Relaxed structures from a DFT study of these cases:
- the sublimation Au2(C10H17N2)2(s) → Au2(C10H17N2)2(g) (C10H17N2 has SMILES CC1(C)CC2CC(C)(C)[N-]C2=N1); molecular crystal, 4 formula units per primitive cell
- the sublimation 1/2 Au2(C10H17N2)2(s) → AuC10H17N2(g) (C10H17N2 has SMILES CC1(C)CC2CC(C)(C)[N-]C2=N1); molecular crystal, 4 formula units per primitive cell
- solid Au2(C10H17N2)2 (C10H17N2 has SMILES CC1(C)CC2CC(C)(C)[N-]C2=N1); molecular crystal, 4 formula units per primitive cell
- gaseous Au2(C10H17N2)2 (C10H17N2 has SMILES CC1(C)CC2CC(C)(C)[N-]C2=N1); 4 formula units per primitive cell
- gaseous AuC10H17N2, the monomer of Au2(C10H17N2)2 (C10H17N2 has SMILES CC1(C)CC2CC(C)(C)[N-]C2=N1); 4 formula units per primitive cell

They can include metastable forms, forms that only their symmetry keeps from distorting, and reference structures, such as a clean host or a free molecule. Many lattices were held, and may come from another functional.

The crystal (Au2(C10H17N2)2), relaxed in rev-vdW-DF2 with the lattice free:
{"group": "Pbca", "cell": {"a": 10.744, "b": 17.641, "c": 11.655}, "sites": [["Au", "8c", 0.0463, 0.5688, 0.0505], ["C", "8c", 0.0035, 0.7383, 0.8523], ["C", "8c", 0.1028, 0.2011, 0.58], ["C", "8c", 0.121, 0.2412, 0.4653], ["C", "8c", 0.1348, 0.0775, 0.6354], ["C", "8c", 0.1663, 0.0746, 0.1898], ["C", "8c", 0.1836, 0.566, 0.7432], ["C", "8c", 0.1888, 0.5356, 0.3478], ["C", "8c", 0.2122, 0.1228, 0.7178], ["C", "8c", 0.2265, 0.1969, 0.6506], ["C", "8c", 0.2483, 0.512, 0.2335], ["H", "8c", 0.0142, 0.2009, 0.1616], ["H", "8c", 0.0159, 0.7109, 0.7682], ["H", "8c", 0.0332, 0.2419, 0.4163], ["H", "8c", 0.0909, 0.085, 0.2523], ["H", "8c", 0.0913, 0.732, 0.9004], ["H", "8c", 0.1113, 0.5695, 0.6757], ["H", "8c", 0.1246, 0.0587, 0.1067], ["H", "8c", 0.1265, 0.0091, 0.8808], ["H", "8c", 0.1329, 0.5874, 0.3357], ["H", "8c", 0.1386, 0.5733, 0.8273], ["H", "8c", 0.1515, 0.1997, 0.9795], ["H", "8c", 0.1568, 0.133, 0.7966], ["H", "8c", 0.1919, 0.2118, 0.4134], ["H", "8c", 0.1943, 0.6922, 0.5904], ["H", "8c", 0.2196, 0.1274, 0.1778], ["H", "8c", 0.239, 0.0469, 0.4128], ["H", "8c", 0.2407, 0.2474, 0.7043], ["N", "8c", 0.0725, 0.1195, 0.5604], ["N", "8c", 0.1494, 0.0033, 0.6462]]}

A free molecule (2 Au, 20 C, 34 H and 4 N atoms), relaxed in rev-vdW-DF2:
60
pbc="F F F"
H 2.746 -3.274 0.858
H 3.843 -3.249 2.273
H 3.769 -1.847 1.166
H 3.166 -0.239 3.043
H 1.872 -0.653 4.192
H 3.391 -1.597 4.183
H -2.835 -3.274 0.49
H -4.108 -3.249 1.748
H -3.889 -1.847 0.662
H -3.538 -0.239 2.601
H -3.91 -1.597 3.702
H -2.406 -0.653 3.911
H 2.835 3.274 -0.49
H 4.108 3.249 -1.748
H 3.889 1.847 -0.662
H 3.538 0.239 -2.601
H 3.91 1.597 -3.702
H 2.406 0.653 -3.911
H -3.166 0.239 -3.043
H -1.872 0.653 -4.192
H -3.391 1.597 -4.183
H -2.746 3.274 -0.858
H -3.843 3.249 -2.273
H -3.769 1.847 -1.166
H 1.105 -3.994 2.481
H 1.548 -3.453 4.127
H -2.076 -3.452 3.888
H -1.421 -3.994 2.315
H 2.076 3.452 -3.888
H 1.421 3.994 -2.315
H -1.105 3.994 -2.481
H -1.548 3.453 -4.127
H -0.271 -1.794 4.117
H 0.271 1.794 -4.117
C -0.132 -1.554 2.004
C 0.132 1.554 -2.004
N 1.109 -1.281 1.627
N -1.313 -1.281 1.468
N 1.313 1.281 -1.468
N -1.109 1.281 -1.627
Au 1.43 0 0.094
Au -1.43 0 -0.094
C 3.172 -2.638 1.648
C 2.658 -1.076 3.547
C -3.361 -2.638 1.217
C -3.101 -1.076 3.167
C 3.361 2.638 -1.217
C 3.101 1.076 -3.167
C -2.658 1.076 -3.547
C -3.172 2.638 -1.648
C 1.156 -3.12 3.153
C -1.56 -3.12 2.974
C 1.56 3.12 -2.974
C -1.156 3.12 -3.153
C -0.212 -2.437 3.218
C 0.212 2.437 -3.218
C 2.063 -2.026 2.499
C -2.373 -2.026 2.207
C 2.373 2.026 -2.207
C -2.063 2.026 -2.499

A free molecule (1 Au, 10 C, 17 H and 2 N atoms), relaxed in rev-vdW-DF2:
30
pbc="F F F"
H -1.063 -3.512 1.197
H -1.425 -2.632 -0.305
H -2.68 -2.785 0.958
H -0.979 -0.49 3.431
H -2.484 -1.406 3.121
H -0.946 -2.272 3.408
H 2.083 2.937 -0.052
H 1.822 3.286 -1.789
H 3.214 2.296 -1.276
H 2.505 0.38 -2.77
H 1.15 1.376 -3.37
H 0.845 -0.255 -2.707
H -1.689 0.759 1.46
H -2.731 -0.236 0.4
H -0.743 1.947 -1.713
H -0.248 2.268 -0.023
H -0.91 -0.473 -1.239
Au 3.451 -0.533 -0.009
N 0.378 -1.249 1.247
C 0.559 -0.381 0.313
N 1.657 0.297 -0.12
C -1.601 -2.647 0.782
C -1.397 -1.383 2.942
C 2.156 2.523 -1.068
C 1.453 0.655 -2.596
C -1.697 -0.084 0.747
C -0.199 1.537 -0.849
C -0.684 0.168 -0.367
C -1.097 -1.357 1.445
C 1.301 1.267 -1.197

A free molecule (1 Au, 10 C, 17 H and 2 N atoms), relaxed in rev-vdW-DF2:
30
pbc="F F F"
H -2.908 2.25 -1.293
H -2.81 0.479 -1.16
H -2.645 1.262 -2.759
H 0.738 2.793 -2.049
H -0.469 2.512 -3.341
H -0.854 3.59 -1.968
H 2.819 -0.287 1.84
H 2.78 -2.056 2.095
H 2.138 -0.96 3.349
H 0.52 -3.254 2.235
H -0.969 -2.379 1.771
H -0.177 -2.021 3.325
H 0.899 0.37 -2.093
H -0.608 -0.383 -2.687
H 0.997 -2.489 -0.191
H 1.927 -0.968 -0.293
H -1.128 -1.229 -0.439
Au 0.413 1.453 3.107
N -0.611 1.678 -0.019
C -0.273 0.532 0.456
N 0.116 0.109 1.685
C -2.403 1.356 -1.688
C -0.335 2.663 -2.257
C 2.232 -1.115 2.263
C 0.006 -2.28 2.271
C -0.149 0.142 -1.835
C 0.983 -1.418 0.061
C -0.199 -0.634 -0.517
C -0.888 1.477 -1.472
C 0.857 -1.194 1.602
